Relaxed surfaces of TaRbK2O8 (I-42m)

Miller indices refer to the conventional cell with roughly a = 6.8 Å, c = 8.0 Å. A slab's termination, or an adsorbate's site, needn't be the most stable one. Unless it was free, the lattice is the bulk crystal's, which may come from another functional.

A (101) slab (12 K, 48 O, 6 Rb and 6 Ta atoms), relaxed in r2SCAN+rVV10 with the first 26 atoms held:
72
Lattice="6.8565 0 0 0 10.3897 0 0 0 31.3544" pbc="T T F"
Rb 3.428 3.603 13.101
Rb 0 8.797 13.101
O 0.968 0.879 13.983
O 4.397 6.073 13.983
K 0 5.069 14.389
K 3.428 10.264 14.389
O 1.444 2.195 14.506
O 4.872 7.39 14.506
O 5.413 2.391 14.679
O 1.984 7.586 14.679
O 2.46 4.795 15.438
O 5.888 9.99 15.438
Ta 0 1.34 15.677
Ta 3.428 6.535 15.677
O 5.888 3.08 15.916
O 2.46 8.275 15.916
O 5.413 0.289 16.676
O 1.984 5.484 16.676
O 1.444 0.485 16.848
O 4.872 5.68 16.848
K 3.428 2.806 16.965
K 0 8.001 16.965
O 0.968 1.802 17.371
O 4.397 6.997 17.371
Rb 0 4.273 18.253
Rb 3.428 9.467 18.253
Rb 0.024 2.965 8.057
O 4.551 0.244 8.802
O 0.92 5.43 8.81
O 2.114 1.786 9.349
K 6.809 9.341 9.341
O 1.41 6.715 9.396
O 5.085 1.481 9.459
K 3.387 4.796 9.639
O 5.331 6.864 9.658
O 2.47 9.383 10.131
O 5.9 4.086 10.282
Ta 3.472 0.693 10.421
Ta 6.852 5.838 10.545
O 2.494 2.45 10.634
O 5.833 7.52 10.9
O 1.933 10.067 11.353
O 5.459 4.705 11.562
O 1.464 4.965 11.684
O 4.774 10.156 11.727
K 0.005 2.078 11.798
K 3.375 7.564 11.859
O 4.338 1.115 12.194
O 1.009 6.28 12.223
O 4.437 1.595 19.131
O 0.91 6.76 19.16
K 6.803 0.311 19.495
K 3.434 5.798 19.556
O 1.346 8.109 19.627
O 4.892 2.911 19.67
O 2.031 3.17 19.793
O 5.362 8.198 20.001
O 2.405 0.355 20.454
O 5.923 5.426 20.721
Ta 3.424 2.037 20.809
Ta 0.044 7.182 20.934
O 2.472 3.789 21.073
O 5.898 8.882 21.224
O 1.903 1.011 21.696
K 6.815 3.079 21.715
O 1.656 6.394 21.895
O 4.838 1.16 21.958
O 5.542 6.09 22.005
K 3.381 8.924 22.013
O 4.348 2.445 22.544
O 1.123 7.632 22.553
Rb 3.452 4.91 23.297

A (310) slab (20 K, 80 O, 10 Rb and 10 Ta atoms), relaxed in r2SCAN+rVV10 with the first 44 atoms held:
120
Lattice="7.8061 0 0 0 21.6821 0 0 0 26.741" pbc="T T F"
O 3.772 7.76 11.544
O 7.676 18.601 11.544
O 5.368 0.943 11.815
O 1.465 11.784 11.815
O 4.034 0.342 12.115
O 2.438 8.06 12.146
O 0.131 11.183 12.115
O 6.341 18.901 12.146
K 1.952 5.421 12.286
K 5.855 5.421 12.286
K 1.952 16.262 12.286
K 5.855 16.262 12.286
O 2.438 2.781 12.427
O 6.341 13.622 12.427
O 4.034 10.499 12.457
O 0.131 21.34 12.457
O 5.368 9.898 12.758
O 1.465 20.739 12.758
O 3.772 3.081 13.029
O 7.676 13.922 13.029
Rb 0 8.673 13.371
Ta 3.903 8.673 13.371
Ta 0 19.514 13.371
Rb 3.903 19.514 13.371
O 7.676 3.423 13.712
O 3.772 14.264 13.712
O 5.368 7.448 13.983
O 1.465 18.289 13.983
O 6.341 3.724 14.314
O 4.034 6.847 14.284
O 2.438 14.565 14.314
O 0.131 17.688 14.284
K 1.952 1.084 14.455
K 5.855 1.084 14.455
K 1.952 11.925 14.455
K 5.855 11.925 14.455
O 0.131 6.163 14.626
O 2.438 9.285 14.595
O 4.034 17.004 14.626
O 6.341 20.126 14.595
O 1.465 5.561 14.926
O 5.368 16.402 14.926
O 3.772 9.586 15.197
O 7.676 20.427 15.197
K 2.01 3.168 8.231
K 5.844 3.452 8.167
O 6.416 5.923 8.193
O 7.689 1.541 8.271
Rb 7.505 16.606 8.316
O 1.282 7.796 8.364
O 2.287 17.145 8.351
O 5.242 18.498 8.396
O 0.009 8.486 8.463
O 4.133 19.4 8.471
O 3.981 9.646 8.569
O 7.567 0.393 8.87
Rb 3.914 6.819 8.91
O 3.932 10.854 8.981
O 3.806 1.337 9.348
Ta 7.752 6.567 9.252
O 7.726 11.991 9.441
Ta 3.7 17.555 9.358
O 1.581 5.394 9.463
O 5.098 16.083 9.645
O 6.412 12.422 9.895
O 2.474 1.484 10.012
O 0.419 4.61 9.964
K 1.723 9.8 10.131
K 1.85 20.525 10.137
K 6.146 9.766 10.212
K 5.733 20.572 10.189
O 4.058 4.017 10.275
O 0.107 14.901 10.424
O 3.94 15.788 10.449
O 5.373 3.403 10.637
O 1.429 14.269 10.57
O 7.16 7.2 10.86
Rb 3.915 13.035 10.941
O 3.213 18.416 10.904
Rb 0.007 2.144 11.242
Ta 3.91 2.165 11.227
Ta 0.006 13.027 11.194
Ta 0.006 4.319 15.547
Rb 0.007 15.202 15.499
Ta 3.91 15.181 15.514
Rb 3.915 4.31 15.8
O 3.213 20.612 15.837
O 7.16 10.145 15.881
O 5.373 13.943 16.104
O 1.429 3.077 16.171
O 3.94 1.557 16.292
O 0.107 2.445 16.317
K 6.146 7.58 16.529
O 4.058 13.329 16.466
K 1.723 7.545 16.61
K 1.85 18.502 16.604
K 5.733 18.456 16.552
O 2.474 15.861 16.729
O 6.412 4.923 16.846
O 0.419 12.736 16.777
O 5.098 1.263 17.096
O 7.726 5.354 17.3
O 1.581 11.951 17.278
O 3.806 16.009 17.393
Ta 3.7 21.473 17.383
Ta 7.752 10.778 17.489
O 3.932 6.492 17.76
Rb 3.914 10.527 17.831
O 7.567 16.953 17.871
O 3.981 7.7 18.172
O 0.009 8.86 18.278
O 4.133 19.628 18.27
O 5.242 20.53 18.345
O 2.287 0.2 18.39
Rb 7.505 0.74 18.425
O 1.282 9.55 18.377
O 6.416 11.423 18.548
K 2.01 14.178 18.51
O 7.689 15.804 18.47
K 5.844 13.894 18.574

A (100) slab (8 K, 32 O, 4 Rb and 4 Ta atoms), relaxed in r2SCAN+rVV10:
48
Lattice="6.8565 0 0 0 7.8061 0 0 0 29.0723" pbc="T T F"
O 5.301 0.104 8.165
O 1.556 7.702 8.165
O 5.844 1.452 8.503
O 1.012 6.354 8.503
Rb 0 3.903 9.303
Ta 0 0 9.434
K 3.412 1.634 9.457
K 3.445 6.172 9.457
O 0.931 1.5 10.41
O 5.925 6.306 10.41
O 1.409 0.2 10.962
O 5.448 7.606 10.962
O 4.868 3.725 11.297
O 1.989 4.081 11.297
O 4.365 2.409 11.794
O 2.491 5.397 11.794
Ta 3.428 3.903 12.747
K 6.806 1.911 12.84
K 0.051 5.895 12.84
Rb 3.428 0 12.913
O 2.428 2.469 13.729
O 4.429 5.337 13.729
O 1.984 3.818 14.193
O 4.873 3.988 14.193
O 5.412 0.085 14.879
O 1.444 7.721 14.879
O 5.856 1.434 15.343
O 1 6.372 15.343
K 3.378 1.992 16.233
Rb 0 3.903 16.16
K 3.479 5.814 16.233
Ta 0 0 16.326
O 0.937 1.494 17.278
O 5.92 6.312 17.278
O 1.44 0.178 17.776
O 5.417 7.629 17.776
O 4.837 3.703 18.11
O 2.019 4.103 18.11
O 4.359 2.403 18.662
O 2.497 5.403 18.662
K 6.84 2.269 19.615
Ta 3.428 3.903 19.638
K 0.017 5.537 19.615
Rb 3.428 0 19.769
O 2.416 2.451 20.57
O 4.441 5.355 20.57
O 1.872 3.799 20.908
O 4.984 4.007 20.908

A (101) slab (16 K, 64 O, 8 Rb and 8 Ta atoms), relaxed in r2SCAN+rVV10 with the first 34 atoms held:
96
Lattice="6.8565 0 0 0 10.3897 0 0 0 36.5058" pbc="T T F"
O 5.413 2.391 14.679
O 1.984 7.586 14.679
O 2.46 4.795 15.438
O 5.888 9.99 15.438
Ta 0 1.34 15.677
Ta 3.428 6.535 15.677
O 5.888 3.08 15.916
O 2.46 8.275 15.916
O 5.413 0.289 16.676
O 1.984 5.484 16.676
O 1.444 0.485 16.848
O 4.872 5.68 16.848
K 3.428 2.806 16.965
K 0 8.001 16.965
O 0.968 1.802 17.371
O 4.397 6.997 17.371
Rb 0 4.273 18.253
Rb 3.428 9.467 18.253
O 4.397 1.549 19.134
O 0.968 6.744 19.134
K 0 0.544 19.541
K 3.428 5.739 19.541
O 4.872 2.865 19.658
O 1.444 8.06 19.658
O 1.984 3.061 19.83
O 5.413 8.256 19.83
O 2.46 0.271 20.589
O 5.888 5.465 20.589
Ta 3.428 2.01 20.829
Ta 0 7.205 20.829
O 2.46 3.75 21.068
O 5.888 8.945 21.068
O 1.984 0.959 21.827
O 5.413 6.154 21.827
Rb 0.026 2.969 8.061
O 4.553 0.242 8.798
O 0.919 5.431 8.824
O 2.128 1.798 9.346
K 6.8 9.324 9.344
O 1.407 6.716 9.412
O 5.095 1.472 9.461
K 3.388 4.804 9.658
O 5.331 6.861 9.676
O 2.465 9.39 10.123
O 5.902 4.08 10.291
Ta 3.475 0.694 10.418
O 2.503 2.453 10.637
Ta 6.852 5.833 10.561
O 5.832 7.513 10.92
O 1.929 10.075 11.346
O 5.461 4.694 11.574
O 1.466 4.96 11.698
O 4.771 10.149 11.726
K 0.011 2.065 11.789
K 3.368 7.578 11.869
O 4.343 1.11 12.193
O 1.009 6.275 12.236
Rb 3.426 3.571 13.116
Rb 0.01 8.812 13.107
O 0.971 0.872 13.986
O 4.381 6.091 13.969
K 6.844 5.059 14.386
K 3.438 10.302 14.413
O 1.447 2.188 14.51
O 4.871 7.396 14.508
O 4.876 1.163 21.996
O 1.443 6.345 21.997
K 0.01 3.438 22.092
K 3.416 8.681 22.12
O 4.4 2.478 22.519
O 0.953 7.65 22.537
Rb 3.438 4.928 23.399
Rb 6.854 10.169 23.39
O 0.914 2.241 24.312
O 4.437 7.465 24.269
K 6.797 6.162 24.637
K 3.439 1.286 24.717
O 1.343 3.591 24.78
O 4.894 8.78 24.808
O 2.033 9.046 24.932
O 5.358 3.665 25.16
O 2.404 6.227 25.585
O 5.932 0.897 25.869
Ta 3.424 7.907 25.945
Ta 0.047 2.656 26.088
O 2.474 9.66 26.215
O 5.893 4.35 26.383
O 1.903 6.879 26.83
K 6.816 8.936 26.848
O 1.667 1.878 27.045
O 4.835 7.024 27.094
O 5.556 1.552 27.16
K 3.372 4.416 27.162
O 1.125 3.109 27.708
O 4.348 8.309 27.682
Rb 3.455 0.381 28.445
